Relaxed structures from a DFT study of interstitial Li at the intrinsic stacking fault on (111) in GaAs (F-43m)

They can include metastable forms, forms that only their symmetry keeps from distorting, and reference structures, such as a clean host or a free molecule. Many lattices were held, and may come from another functional. Learned potentials proposed many of the starting structures, and made any amorphous part.

A periodic cell with the fault and a point defect at one site (96 As, 96 Ga and 1 Li atoms, charge +1), relaxed in r2SCAN:
193
Lattice="12.0318 -6.9465 0 0 13.8931 0 0 0 26.2312" pbc="T T T"
As 6.02 -3.472 2.439
As 10.031 -3.472 2.439
As 0.004 0.002 2.439
As 4.014 0.002 2.438
As 8.025 0.001 2.439
As 2.009 3.475 2.438
As 6.02 3.475 2.44
As 10.03 3.475 2.439
As 0.004 6.948 2.44
As 4.015 6.948 2.439
As 8.025 6.948 2.438
As 2.009 10.421 2.439
Ga 8.026 -4.629 3.254
Ga 2.01 -1.156 3.254
Ga 6.02 -1.156 3.254
Ga 10.031 -1.156 3.254
Ga 0.004 2.318 3.254
Ga 4.015 2.317 3.254
Ga 8.026 2.317 3.255
Ga 2.01 5.79 3.254
Ga 6.02 5.791 3.254
Ga 10.031 5.791 3.253
Ga 0.004 9.264 3.255
Ga 4.015 9.264 3.254
As 8.028 -4.628 5.709
As 2.011 -1.155 5.709
As 6.022 -1.155 5.708
As 10.032 -1.155 5.709
As 0.006 2.319 5.709
As 4.016 2.318 5.709
As 8.027 2.318 5.709
As 2.011 5.792 5.708
As 6.022 5.792 5.709
As 10.033 5.792 5.708
As 0.006 9.264 5.709
As 4.017 9.264 5.709
Ga 10.033 -5.786 6.522
Ga 4.017 -2.313 6.522
Ga 8.027 -2.313 6.522
Ga 2.011 1.16 6.522
Ga 6.023 1.161 6.522
Ga 10.033 1.161 6.523
Ga 0.007 4.635 6.522
Ga 4.017 4.635 6.522
Ga 8.028 4.634 6.523
Ga 2.012 8.107 6.522
Ga 6.023 8.107 6.523
Ga 0.006 11.58 6.522
As 10.032 -5.785 8.978
As 4.018 -2.313 8.978
As 8.027 -2.312 8.978
As 2.011 1.161 8.979
As 6.024 1.162 8.978
As 10.033 1.161 8.978
As 0.006 4.636 8.978
As 4.018 4.636 8.978
As 8.028 4.635 8.978
As 2.011 8.107 8.978
As 6.023 8.108 8.978
As 0.006 11.58 8.978
Ga 6.023 -3.471 9.797
Ga 10.033 -3.469 9.794
Ga 0.004 0.002 9.793
Ga 4.02 0.003 9.791
Ga 8.029 0.003 9.797
Ga 2.012 3.479 9.791
Ga 6.022 3.477 9.795
Ga 10.033 3.476 9.797
Ga 0.006 6.951 9.797
Ga 4.018 6.952 9.797
Ga 8.028 6.95 9.797
Ga 2.013 10.423 9.794
As 6.024 -3.47 12.268
As 10.03 -3.468 12.265
As 4.026 -0.002 12.266
As 8.029 0.003 12.267
As 2.011 3.487 12.266
As 6.025 3.478 12.266
As 10.031 3.476 12.268
As 8.025 6.95 12.268
As 12.027 6.944 12.268
As 0.006 6.952 12.268
As 4.017 6.952 12.267
As 2.012 10.421 12.265
Ga 2.01 1.16 13.028
Ga 10.025 -5.781 13.087
Ga 4.016 -2.319 13.086
Ga 8.026 -2.311 13.091
Ga 6.027 1.165 13.086
Ga 10.032 1.161 13.092
Ga -0.001 4.638 13.086
Ga 4.022 4.637 13.086
Ga 8.029 4.636 13.091
Ga 2.012 8.106 13.091
Ga 6.021 8.108 13.091
Ga 0.006 11.573 13.087
As 2.01 1.161 15.526
As 10.016 -5.779 15.559
As 8.028 -2.313 15.562
As 12.025 -2.302 15.558
As 6.035 1.166 15.558
As 10.031 1.161 15.563
As 4.028 4.644 15.558
As 8.025 4.634 15.562
As 2.011 8.109 15.562
As 6.021 8.107 15.563
As 0.003 11.565 15.559
As 4.018 11.565 15.558
Ga 6.029 -3.473 16.383
Ga 10.029 -3.468 16.388
Ga 4.056 -0.02 16.357
Ga 8.034 -0.001 16.385
Ga 2.011 3.523 16.357
Ga 6.023 3.478 16.385
Ga 10.024 3.473 16.385
Ga 8.019 6.945 16.385
Ga 11.996 6.927 16.357
Ga 0.006 6.958 16.384
Ga 4.015 6.958 16.385
Ga 2.011 10.42 16.388
Li 2.007 1.159 18.038
As 10.015 -3.464 18.842
As 8.033 0.007 18.841
As 12.027 0.006 18.84
As 6.033 3.483 18.84
As 10.03 3.466 18.841
As 4.022 6.954 18.841
As 8.016 6.953 18.841
As 2.008 10.406 18.842
As 6.018 10.413 18.84
As 4.052 -0.019 18.86
As 2.009 3.519 18.86
As 11.998 6.927 18.86
Ga 8.021 -4.631 19.676
Ga 11.996 -4.606 19.701
Ga 6.075 -1.187 19.693
Ga 10.031 -1.154 19.677
Ga 4.054 2.341 19.699
Ga 8.027 2.316 19.677
Ga 6.019 5.793 19.677
Ga 9.975 5.759 19.693
Ga 2.009 5.855 19.693
Ga 0 9.262 19.677
Ga 4.016 9.264 19.677
Ga 2.009 12.693 19.701
As 8.022 -4.629 22.126
As 2.008 -1.159 22.14
As 6.019 -1.156 22.136
As 10.027 -1.155 22.126
As 0.001 2.318 22.14
As 4.016 2.318 22.139
As 8.027 2.317 22.126
As 2.009 5.791 22.136
As 6.021 5.792 22.127
As 10.028 5.79 22.136
As 0.003 9.261 22.127
As 4.014 9.262 22.126
Ga 6.019 8.107 22.95
Ga 10.022 -5.786 22.951
Ga 8.027 -2.316 22.952
Ga 12.03 -2.308 22.952
Ga 2.009 1.16 22.951
Ga 6.027 1.161 22.953
Ga 10.03 1.159 22.95
Ga 4.019 4.638 22.953
Ga 8.02 4.63 22.952
Ga 2.008 8.11 22.952
Ga 0.001 11.572 22.952
Ga 4.017 11.572 22.952
As 10.028 -5.788 25.4
As 4.013 -2.315 25.401
As 8.023 -2.315 25.401
As 2.007 1.159 25.4
As 6.019 1.159 25.402
As 10.029 1.158 25.4
As 0.002 4.633 25.401
As 4.013 4.633 25.402
As 8.023 4.632 25.401
As 2.007 8.105 25.401
As 6.018 8.106 25.399
As 0.001 11.578 25.401
Ga 6.018 -3.473 26.22
Ga 10.028 -3.472 26.218
Ga 0.002 0.001 26.219
Ga 4.013 0.001 26.217
Ga 8.025 0.001 26.218
Ga 2.008 3.475 26.217
Ga 6.018 3.474 26.221
Ga 10.028 3.473 26.218
Ga 0.002 6.948 26.22
Ga 4.014 6.949 26.218
Ga 8.022 6.948 26.217
Ga 2.007 10.421 26.218

A periodic cell with the fault and a point defect at one site (96 As, 96 Ga and 1 Li atoms, charge +1), relaxed in r2SCAN:
193
Lattice="12.0318 -6.9465 0 0 13.8931 0 0 0 26.2312" pbc="T T T"
As 6.02 -3.472 2.427
As 10.029 -3.469 2.43
As 0.002 0.001 2.427
As 4.015 -0.008 2.426
As 8.029 0.002 2.429
As 2 3.482 2.426
As 6.03 3.482 2.424
As 10.032 3.478 2.428
As 0.003 6.951 2.427
As 4.014 6.953 2.429
As 8.026 6.951 2.429
As 2.009 10.421 2.43
Ga 8.025 -4.628 3.245
Ga 2.004 -1.157 3.239
Ga 6.026 -1.159 3.238
Ga 10.034 -1.155 3.245
Ga -0.001 2.315 3.239
Ga 4.016 2.319 3.178
Ga 8.031 2.316 3.239
Ga 2.009 5.799 3.239
Ga 6.02 5.798 3.239
Ga 10.029 5.792 3.244
Ga 0.003 9.265 3.245
Ga 4.015 9.268 3.244
As 8.025 -4.628 5.705
As 12.021 -4.623 5.7
As 6.023 -1.171 5.699
As 10.032 -1.155 5.705
As 4.014 2.318 5.662
As 8.039 2.325 5.7
As 1.996 5.803 5.7
As 6.031 5.801 5.699
As 10.028 5.791 5.703
As 0.003 9.266 5.705
As 4.015 9.266 5.704
As 2.007 12.722 5.7
Ga 4.016 -2.316 6.526
Ga 8.034 -2.317 6.525
Ga 1.97 1.137 6.494
Ga 6.059 1.138 6.494
Ga 10.037 1.157 6.524
Ga 0.002 4.635 6.526
Ga 8.027 4.636 6.526
Ga 12.027 4.632 6.524
Ga 4.013 4.68 6.494
Ga 2.01 8.117 6.524
Ga 6.02 8.115 6.524
Ga 10.023 8.102 6.524
Li 4.014 2.318 8.164
As 10.023 -5.782 8.98
As 8.024 -2.322 8.981
As 12.022 -2.304 8.981
As 1.975 1.14 8.998
As 6.056 1.14 8.997
As 10.038 1.165 8.98
As 8.038 4.641 8.98
As 4.014 4.675 8.997
As 2 8.111 8.98
As 6.028 8.111 8.98
As 0.004 11.572 8.98
As 4.015 11.564 8.981
Ga 6.023 -3.472 9.824
Ga 10.029 -3.472 9.821
Ga 4.016 -0.042 9.845
Ga 8.08 -0.028 9.837
Ga 1.97 3.499 9.846
Ga 6.058 3.499 9.844
Ga 10.033 3.474 9.821
Ga 11.983 6.919 9.837
Ga 0.004 6.952 9.823
Ga 4.015 7.012 9.837
Ga 8.025 6.952 9.821
Ga 2.007 10.422 9.821
As 6.022 -3.47 12.284
As 10.031 -3.471 12.282
As 0.001 0.001 12.289
As 4.016 -0.001 12.295
As 8.03 0.001 12.29
As 2.008 3.478 12.295
As 6.025 3.478 12.294
As 10.032 3.475 12.282
As 0.005 6.949 12.283
As 8.026 6.95 12.282
As 4.016 6.954 12.29
As 2.01 10.423 12.282
Ga 10.027 -5.784 13.115
Ga 8.026 -2.318 13.116
Ga 12.029 -2.31 13.117
Ga 2.007 1.158 13.113
Ga 6.024 1.159 13.114
Ga 10.035 1.163 13.116
Ga 4.016 4.637 13.113
Ga 8.034 4.638 13.118
Ga 2.006 8.11 13.115
Ga 6.025 8.109 13.115
Ga 0.005 11.575 13.115
Ga 4.015 11.572 13.118
As 10.031 -5.787 15.576
As 4.016 -2.314 15.578
As 8.027 -2.314 15.576
As 2.01 1.159 15.574
As 6.022 1.16 15.574
As 10.032 1.16 15.576
As 0.004 4.633 15.577
As 4.016 4.635 15.574
As 8.029 4.634 15.578
As 2.01 8.107 15.576
As 6.022 8.107 15.576
As 0.005 11.579 15.576
Ga 6.022 -3.471 16.397
Ga 10.032 -3.472 16.398
Ga 0.004 0.002 16.395
Ga 4.016 0.002 16.395
Ga 8.028 0.002 16.396
Ga 2.011 3.476 16.395
Ga 6.022 3.476 16.394
Ga 10.033 3.475 16.398
Ga 0.006 6.949 16.397
Ga 8.027 6.95 16.398
Ga 4.016 6.95 16.395
Ga 2.01 10.422 16.398
As 6.021 -3.471 18.848
As 10.031 -3.471 18.849
As 0.004 0.002 18.847
As 4.015 0.002 18.846
As 8.026 0.002 18.847
As 2.01 3.475 18.846
As 6.021 3.475 18.845
As 10.032 3.475 18.848
As 0.004 6.948 18.847
As 4.015 6.948 18.846
As 8.026 6.949 18.848
As 2.01 10.422 18.849
Ga 8.026 -4.629 19.664
Ga 2.01 -1.155 19.663
Ga 6.021 -1.155 19.662
Ga 10.031 -1.156 19.663
Ga 0.005 2.317 19.663
Ga 4.015 2.317 19.662
Ga 8.026 2.318 19.663
Ga 2.01 5.79 19.662
Ga 6.02 5.791 19.662
Ga 10.031 5.791 19.663
Ga 0.005 9.263 19.664
Ga 4.016 9.264 19.663
As 8.027 -4.628 22.118
As 2.011 -1.155 22.117
As 6.021 -1.155 22.117
As 10.032 -1.154 22.118
As 0.006 2.318 22.118
As 4.016 2.318 22.117
As 8.027 2.319 22.117
As 2.01 5.792 22.117
As 6.021 5.792 22.117
As 10.033 5.792 22.118
As 0.006 9.265 22.118
As 4.016 9.265 22.117
Ga 10.032 -5.786 22.932
Ga 4.016 -2.313 22.93
Ga 8.027 -2.312 22.932
Ga 2.011 1.161 22.931
Ga 6.022 1.161 22.93
Ga 10.032 1.161 22.931
Ga 0.005 4.634 22.93
Ga 4.016 4.634 22.93
Ga 8.027 4.635 22.93
Ga 2.011 8.107 22.931
Ga 6.022 8.107 22.931
Ga 0.006 11.58 22.931
As 10.032 -5.785 25.388
As 4.016 -2.314 25.388
As 8.027 -2.312 25.388
As 2.011 1.161 25.389
As 6.023 1.161 25.388
As 10.032 1.162 25.388
As 0.003 4.635 25.388
As 4.015 4.635 25.388
As 8.028 4.636 25.387
As 2.011 8.108 25.388
As 6.021 8.108 25.388
As 0.006 11.581 25.388
Ga 6.023 -3.47 26.2
Ga 10.031 -3.47 26.202
Ga 0.005 0.003 26.199
Ga 4.017 0.002 26.196
Ga 8.028 0.003 26.201
Ga 2.009 3.478 26.196
Ga 6.023 3.478 26.193
Ga 10.032 3.477 26.201
Ga 0.006 6.951 26.2
Ga 4.016 6.951 26.201
Ga 8.026 6.952 26.201
Ga 2.01 10.423 26.202
